Relaxed structures: I-42d CuAlSe2(103) on I-42d CuGaS2(103)

1 cell of CuAlSe2(103) on 1 of CuGaS2(103), with [010] along [010]; the film is strained by −4.8% and −4.9% in the plane and +4.6% along its normal. The learned potential PET-MAD placed the film on the substrate, for up to three pairs of terminations. DFT then relaxed up to 6 Å on each side of the interface, with the rest of the substrate held and the rest of the film rigid, and the same atoms of each slab alone.

The interface (16 Al, 32 Cu, 16 Ga, 32 S and 32 Se atoms), relaxed in r2SCAN+rVV10:
128
Lattice="5.3055 0 0 -2.6528 9.5236 0 0 0 64" pbc="T T F"
S -1.63 8.848 7.632
S -1.418 5.256 8.25
Cu 2.532 0.661 8.259
Cu -0.427 7.234 8.652
Ga -0.41 3.707 9.336
S 4.034 1.616 9.418
Ga 2.722 9.225 9.608
S 1.332 7.414 10.04
Cu 2.847 5.596 10.245
S 1.325 3.845 10.776
Cu 2.58 1.969 11.177
S 1.306 0.111 11.525
Ga 0.02 7.828 11.862
S -1.345 6.007 12.225
Ga 0.003 4.203 12.629
S 3.979 2.358 12.972
Cu 0 0.533 13.338
S 1.329 8.23 13.702
Cu 2.653 6.403 14.066
S 1.326 4.579 14.432
Ga 2.653 2.75 14.795
S 1.324 0.923 15.159
Ga 0 8.62 15.524
S -1.326 6.791 15.886
Cu 0 4.967 16.252
S 3.982 3.14 16.616
Cu 0 1.313 16.981
S 1.326 9.012 17.346
Ga 2.653 7.183 17.709
S 1.324 5.357 18.073
Ga 2.653 3.53 18.438
S 1.326 1.701 18.801
Cu 0 9.4 19.166
S -1.324 7.573 19.53
Cu 0 5.747 19.895
S 3.979 3.922 20.26
Ga 0 2.093 20.623
S 3.977 0.267 20.988
Ga 2.653 7.963 21.352
S 1.326 6.135 21.715
Cu 2.653 4.31 22.081
S 1.329 2.483 22.445
Cu 2.653 0.657 22.809
S -1.326 8.356 23.175
Ga 0 6.527 23.538
S 3.977 4.7 23.902
Ga 0 2.873 24.266
S 3.979 1.045 24.629
Cu 2.656 8.746 24.997
S 1.331 6.919 25.353
Cu 2.649 5.09 25.717
S 1.328 3.263 26.086
Ga 2.653 1.433 26.45
S -1.331 9.135 26.823
Ga -0.003 7.306 27.171
S -1.324 5.474 27.529
Cu -0.017 3.643 27.892
S 3.985 1.81 28.27
Cu -2.644 9.521 28.654
S 1.34 7.693 28.98
Ga 2.642 5.85 29.349
S 1.335 4.013 29.692
Ga 2.655 2.192 30.089
S 1.311 0.393 30.499
Cu 0.044 8.161 30.752
Se -1.284 6.237 31.263
Cu 0.166 4.377 31.547
Se 3.999 2.58 32.035
Al 0.099 0.716 32.391
Se 1.32 8.409 32.782
Al 2.706 6.549 33.223
Se 1.312 4.7 33.63
Cu 2.776 2.884 34.031
Se 1.334 1.046 34.407
Cu 0.14 8.749 34.804
Se -1.326 6.929 35.202
Al 0.06 5.076 35.628
Se 3.976 3.219 36.034
Al 0.061 1.351 36.402
Se 1.317 9.031 36.845
Cu 2.78 7.211 37.215
Se 1.329 5.39 37.62
Cu 2.772 3.569 38.037
Se 1.314 1.745 38.4
Al 0.067 9.445 38.837
Se -1.339 7.605 39.231
Al 0.068 5.761 39.61
Se 3.969 3.937 40.052
Cu 0.127 2.117 40.422
Se 3.982 0.296 40.828
Cu 2.772 7.998 41.244
Se 1.314 6.174 41.607
Al 2.72 4.351 42.044
Se 1.314 2.51 42.438
Al 2.721 0.667 42.818
Se -1.336 8.366 43.259
Cu 0.127 6.546 43.629
Se 3.982 4.725 44.035
Cu 0.119 2.904 44.451
Se 3.966 1.079 44.814
Al 2.72 8.78 45.251
Se 1.314 6.939 45.645
Al 2.721 5.096 46.025
Se 1.317 3.271 46.466
Cu 2.78 1.451 46.837
Se -1.324 9.154 47.242
Cu 0.119 7.332 47.659
Se -1.339 5.508 48.021
Al 0.067 3.685 48.459
Se 3.967 1.844 48.852
Al 0.068 0.001 49.232
Se 1.317 7.7 49.674
Cu 2.78 5.88 50.044
Se 1.329 4.059 50.449
Cu 2.725 2.193 50.848
Se 1.303 0.35 51.273
Al 0.099 8.056 51.668
Se -1.372 6.252 52.072
Al 0.06 4.438 52.472
Se 4.088 2.438 52.775
Cu 0.334 0.733 53.495
Se 1.36 8.389 53.647
Al 2.237 2.649 54.195
Cu 2.994 6.624 54.279
Se 1.301 4.735 54.449
Al -0.492 8.378 55.162
Se 1.359 1.049 55.634
Se -1.318 6.716 56.384

The strained slab of I-42d CuAlSe2(103) alone (16 Al, 16 Cu and 32 Se atoms), relaxed in r2SCAN+rVV10:
64
Lattice="5.3055 0 0 -2.6528 9.5236 0 0 0 40.32" pbc="T T F"
Se 3.482 6.118 7.362
Se 3.855 2.515 8.085
Cu -0.192 7.333 8.236
Cu -0.482 4.64 8.643
Al 4.794 1.077 9.543
Se 1.379 8.381 9.46
Al 2.84 6.466 9.606
Se 1.339 4.661 10.161
Cu 3.015 2.85 10.29
Se 1.345 1.105 10.997
Cu 0.065 8.713 11.403
Se -1.359 6.863 11.735
Al 0.091 5.059 12.156
Se 3.937 3.214 12.519
Al 0.05 1.378 12.98
Se 1.317 9.031 13.395
Cu 2.781 7.211 13.765
Se 1.33 5.39 14.17
Cu 2.772 3.569 14.587
Se 1.314 1.745 14.949
Al 0.068 9.445 15.387
Se -1.338 7.604 15.781
Al 0.069 5.761 16.16
Se 3.97 3.936 16.602
Cu 0.128 2.116 16.972
Se 3.982 0.296 17.377
Cu 2.772 7.998 17.794
Se 1.314 6.174 18.157
Al 2.721 4.35 18.594
Se 1.315 2.51 18.988
Al 2.722 0.667 19.367
Se -1.336 8.365 19.809
Cu 0.128 6.546 20.179
Se 3.982 4.725 20.585
Cu 0.12 2.903 21.001
Se 3.967 1.079 21.364
Al 2.721 8.78 21.801
Se 1.315 6.939 22.195
Al 2.722 5.096 22.575
Se 1.317 3.271 23.016
Cu 2.781 1.451 23.386
Se -1.323 9.154 23.792
Cu 0.12 7.332 24.209
Se -1.338 5.508 24.571
Al 0.068 3.685 25.008
Se 3.967 1.844 25.402
Al 0.069 0.001 25.782
Se 1.317 7.7 26.223
Cu 2.781 5.88 26.594
Se 1.33 4.059 26.999
Cu 2.725 2.193 27.398
Se 1.303 0.35 27.823
Al 0.099 8.056 28.218
Se -1.371 6.252 28.622
Al 0.06 4.438 29.022
Se 4.089 2.438 29.325
Cu 0.334 0.732 30.045
Se 1.361 8.389 30.196
Al 2.238 2.649 30.745
Cu 2.995 6.623 30.829
Se 1.302 4.735 30.998
Al -0.492 8.378 31.712
Se 1.36 1.049 32.184
Se -1.317 6.716 32.934

The interface (16 Al, 32 Cu, 16 Ga, 32 S and 32 Se atoms), relaxed in r2SCAN+rVV10:
128
Lattice="5.3055 0 0 -2.6528 9.5236 0 0 0 64" pbc="T T F"
S 3.842 0.803 7.586
S 1.322 6.67 8.405
Ga 2.185 8.774 8.601
S 1.344 3.039 9.311
Ga 2.302 5.022 9.507
Cu 2.83 1.152 9.552
S -1.349 8.917 10.037
Cu 0.097 7.101 10.311
S -1.229 5.278 10.831
Ga 0.002 3.321 11.111
S 3.947 1.549 11.518
Ga 2.679 9.28 11.889
S 1.323 7.458 12.231
Cu 2.633 5.607 12.584
S 1.314 3.783 12.968
Cu 2.653 1.97 13.343
S 1.326 0.145 13.708
Ga 0 7.84 14.071
S -1.329 6.013 14.435
Ga 0 4.187 14.8
S 3.979 2.358 15.163
Cu 0 0.533 15.528
S 1.329 8.23 15.893
Cu 2.653 6.403 16.257
S 1.326 4.579 16.623
Ga 2.653 2.75 16.985
S 1.324 0.923 17.35
Ga 0 8.62 17.714
S -1.326 6.791 18.077
Cu 0 4.967 18.443
S 3.982 3.14 18.807
Cu 0 1.313 19.171
S 1.326 9.012 19.537
Ga 2.653 7.183 19.9
S 1.324 5.357 20.264
Ga 2.653 3.53 20.628
S 1.326 1.701 20.991
Cu 0 9.4 21.357
S -1.324 7.573 21.721
Cu 0 5.747 22.085
S 3.979 3.922 22.451
Ga 0 2.093 22.814
S 3.977 0.267 23.178
Ga 2.653 7.963 23.543
S 1.326 6.135 23.905
Cu 2.653 4.31 24.271
S 1.329 2.483 24.635
Cu 2.653 0.657 25
S -1.326 8.354 25.361
Ga -0.007 6.519 25.722
S 3.971 4.695 26.099
Ga -0.002 2.868 26.453
S 3.978 1.042 26.82
Cu 2.637 8.733 27.169
S 1.324 6.904 27.538
Cu 2.637 5.078 27.918
S 1.325 3.247 28.274
Ga 2.652 1.42 28.648
S -1.326 9.118 28.975
Ga -0.019 7.274 29.351
S -1.341 5.456 29.747
Cu -0.057 3.61 30.029
S 3.96 1.798 30.491
Cu 0.061 0.063 30.763
Se 1.352 7.686 31.262
Al 2.733 5.801 31.615
Se 1.322 3.949 31.985
Al 2.739 2.099 32.38
Se 1.308 0.278 32.811
Cu 0.102 7.977 33.242
Se -1.313 6.121 33.612
Cu 0.14 4.292 34.002
Se 3.973 2.48 34.387
Al 0.075 0.648 34.824
Se 1.331 8.315 35.228
Al 2.716 6.445 35.597
Se 1.319 4.606 36.032
Cu 2.777 2.785 36.412
Se 1.343 0.95 36.819
Cu 0.122 8.625 37.233
Se -1.336 6.801 37.596
Al 0.07 4.978 38.033
Se 3.97 3.137 38.427
Al 0.071 1.294 38.806
Se 1.319 8.993 39.248
Cu 2.783 7.173 39.618
Se 1.332 5.352 40.023
Cu 2.775 3.531 40.44
Se 1.316 1.707 40.803
Al 0.07 9.407 41.24
Se -1.336 7.566 41.634
Al 0.071 5.723 42.013
Se 3.972 3.898 42.455
Cu 0.13 2.078 42.825
Se 3.985 0.257 43.231
Cu 2.775 7.96 43.647
Se 1.316 6.136 44.01
Al 2.723 4.312 44.447
Se 1.317 2.472 44.841
Al 2.724 0.628 45.221
Se -1.334 8.327 45.662
Cu 0.13 6.507 46.032
Se 3.984 4.686 46.438
Cu 0.122 2.865 46.855
Se 3.969 1.041 47.217
Al 2.723 8.741 47.654
Se 1.317 6.901 48.048
Al 2.724 5.057 48.428
Se 1.319 3.232 48.87
Cu 2.783 1.413 49.24
Se -1.321 9.116 49.645
Cu 0.122 7.294 50.062
Se -1.336 5.47 50.425
Al 0.07 3.647 50.862
Se 3.956 1.8 51.299
Al -2.562 9.471 51.651
Se 1.294 7.669 52.085
Cu 2.712 5.816 52.407
Se 1.363 3.903 52.837
Cu 3.038 2.173 53.526
Se 1.342 0.361 53.635
Al 0.16 8.064 54.201
Al -0.477 3.938 54.305
Se -1.274 6.138 54.351
Cu 4.848 0.371 55.168
Cu 2.478 7.215 55.572
Se 3.882 2.482 55.735
Se 0.835 8.426 56.433

The strained slab of I-42d CuAlSe2(103) alone (16 Al, 16 Cu and 32 Se atoms), relaxed in r2SCAN+rVV10:
64
Lattice="5.3055 0 0 -2.6528 9.5236 0 0 0 40.32" pbc="T T F"
Se 1.307 7.806 7.362
Se 1.352 3.953 8.124
Al 2.13 6.159 8.612
Se 1.297 0.254 9.306
Cu 0.334 7.929 9.482
Al 2.216 2.356 9.575
Se -1.299 6.128 10.103
Cu 0.306 4.257 10.255
Se 4.083 2.541 10.984
Al 0.053 0.534 11.291
Se 1.267 8.25 11.7
Al 2.75 6.445 12.093
Se 1.292 4.627 12.485
Cu 2.738 2.795 12.923
Se 1.315 0.938 13.305
Cu 0.115 8.627 13.734
Se -1.343 6.803 14.096
Al 0.063 4.979 14.534
Se 3.962 3.139 14.928
Al 0.064 1.295 15.307
Se 1.312 8.994 15.749
Cu 2.776 7.174 16.119
Se 1.325 5.353 16.524
Cu 2.767 3.532 16.941
Se 1.309 1.708 17.304
Al 0.063 9.408 17.741
Se -1.343 7.568 18.135
Al 0.064 5.724 18.514
Se 3.965 3.9 18.956
Cu 0.123 2.08 19.326
Se 3.977 0.259 19.732
Cu 2.767 7.961 20.148
Se 1.309 6.137 20.511
Al 2.716 4.314 20.948
Se 1.309 2.473 21.342
Al 2.716 0.63 21.721
Se -1.341 8.329 22.163
Cu 0.123 6.509 22.533
Se 3.977 4.688 22.939
Cu 0.115 2.866 23.355
Se 3.962 1.042 23.718
Al 2.716 8.743 24.155
Se 1.31 6.902 24.549
Al 2.716 5.059 24.929
Se 1.312 3.234 25.37
Cu 2.776 1.414 25.741
Se -1.328 9.117 26.146
Cu 0.115 7.295 26.563
Se -1.343 5.471 26.925
Al 0.063 3.648 27.363
Se 3.949 1.802 27.8
Al -2.57 9.473 28.152
Se 1.287 7.67 28.586
Cu 2.705 5.817 28.908
Se 1.356 3.904 29.337
Cu 3.031 2.174 30.027
Se 1.335 0.362 30.136
Al 0.153 8.065 30.702
Al -0.484 3.939 30.806
Se -1.281 6.14 30.852
Cu 4.841 0.373 31.669
Cu 2.47 7.216 32.073
Se 3.875 2.483 32.236
Se 0.828 8.427 32.934

The interface (16 Al, 32 Cu, 16 Ga, 32 S and 32 Se atoms), relaxed in r2SCAN+rVV10:
128
Lattice="5.3055 0 0 -2.6528 9.5236 0 0 0 64" pbc="T T F"
S -1.63 8.848 7.644
Cu 2.532 0.661 8.271
S -1.418 5.256 8.262
Cu -0.427 7.234 8.665
Ga -0.41 3.707 9.348
S 4.034 1.616 9.431
Ga 2.722 9.225 9.62
S 1.332 7.414 10.052
Cu 2.847 5.596 10.257
S 1.325 3.845 10.788
Cu 2.58 1.969 11.189
S 1.306 0.111 11.537
Ga 0.02 7.828 11.874
S -1.345 6.007 12.237
Ga 0.003 4.203 12.642
S 3.979 2.358 12.984
Cu 0 0.533 13.35
S 1.329 8.23 13.714
Cu 2.653 6.403 14.079
S 1.326 4.579 14.444
Ga 2.653 2.75 14.807
S 1.324 0.923 15.171
Ga 0 8.62 15.536
S -1.326 6.791 15.899
Cu 0 4.967 16.264
S 3.982 3.14 16.628
Cu 0 1.313 16.993
S 1.326 9.012 17.358
Ga 2.653 7.183 17.721
S 1.324 5.357 18.085
Ga 2.653 3.53 18.45
S 1.326 1.701 18.813
Cu 0 9.4 19.178
S -1.324 7.573 19.543
Cu 0 5.747 19.907
S 3.979 3.922 20.273
Ga 0 2.093 20.636
S 3.977 0.267 21
Ga 2.653 7.963 21.364
S 1.326 6.135 21.727
Cu 2.653 4.31 22.093
S 1.329 2.483 22.457
Cu 2.653 0.657 22.821
S -1.326 8.356 23.187
Ga 0 6.527 23.55
S 3.977 4.7 23.914
Ga 0 2.873 24.278
S 3.979 1.045 24.641
Cu 2.664 8.748 25.014
S 1.333 6.923 25.358
Cu 2.626 5.085 25.71
S 1.321 3.257 26.116
Ga 2.645 1.418 26.459
S -1.327 9.125 26.841
Ga 0.042 7.31 27.21
S -1.318 5.468 27.493
Cu -0.02 3.654 27.929
S 3.971 1.824 28.292
Cu 2.64 9.5 28.677
S 1.308 7.696 29.036
Ga 2.721 5.972 29.316
S 1.358 4.058 29.735
Ga 2.6 2.106 30.083
S 1.339 0.321 30.493
Se -1.209 6.468 31.177
Al 0.052 4.559 31.583
Se 4.041 2.599 32.002
Al 0.15 0.631 32.366
Se 1.233 8.453 32.669
Cu 2.766 6.693 33.122
Se 1.355 4.805 33.55
Cu 2.744 2.946 33.963
Se 1.326 1.117 34.375
Al 0.139 8.812 34.734
Se -1.32 6.989 35.15
Al 0.062 5.128 35.54
Se 3.98 3.274 35.962
Cu 0.112 1.448 36.376
Se 1.352 9.126 36.764
Cu 2.787 7.284 37.173
Se 1.329 5.46 37.536
Al 2.735 3.637 37.973
Se 1.329 1.796 38.367
Al 0.083 9.477 38.746
Se -1.321 7.652 39.188
Cu 0.142 5.832 39.558
Se 3.997 4.011 39.964
Cu 0.134 2.19 40.38
Se 3.982 0.366 40.743
Al 2.735 8.066 41.18
Se 1.329 6.225 41.574
Al 2.736 4.382 41.953
Se 1.331 2.557 42.395
Cu 2.795 0.737 42.765
Se -1.309 8.44 43.171
Cu 0.134 6.619 43.587
Se -1.324 4.795 43.95
Al 0.082 2.971 44.387
Se 3.982 1.131 44.781
Al 2.736 8.811 45.161
Se 1.332 6.986 45.602
Cu 2.795 5.166 45.972
Se 1.344 3.345 46.378
Cu 2.787 1.524 46.795
Se -1.324 9.224 47.157
Al 0.082 7.4 47.594
Se -1.324 5.56 47.989
Al 0.083 3.716 48.368
Se 3.984 1.892 48.81
Cu 0.142 0.072 49.18
Se 1.344 7.774 49.585
Cu 2.787 5.953 50.002
Se 1.329 4.129 50.365
Al 2.735 2.306 50.802
Se 1.316 0.459 51.239
Al 0.103 8.13 51.591
Se -1.347 6.328 52.025
Cu 0.072 4.475 52.347
Se 4.028 2.562 52.777
Cu 0.398 0.832 53.467
Se 1.354 8.544 53.575
Al 2.825 6.723 54.141
Al 2.188 2.597 54.245
Se 1.391 4.797 54.291
Cu -0.445 8.554 55.108
Cu -0.163 5.874 55.512
Se 1.242 1.141 55.675
Se -1.806 7.085 56.373
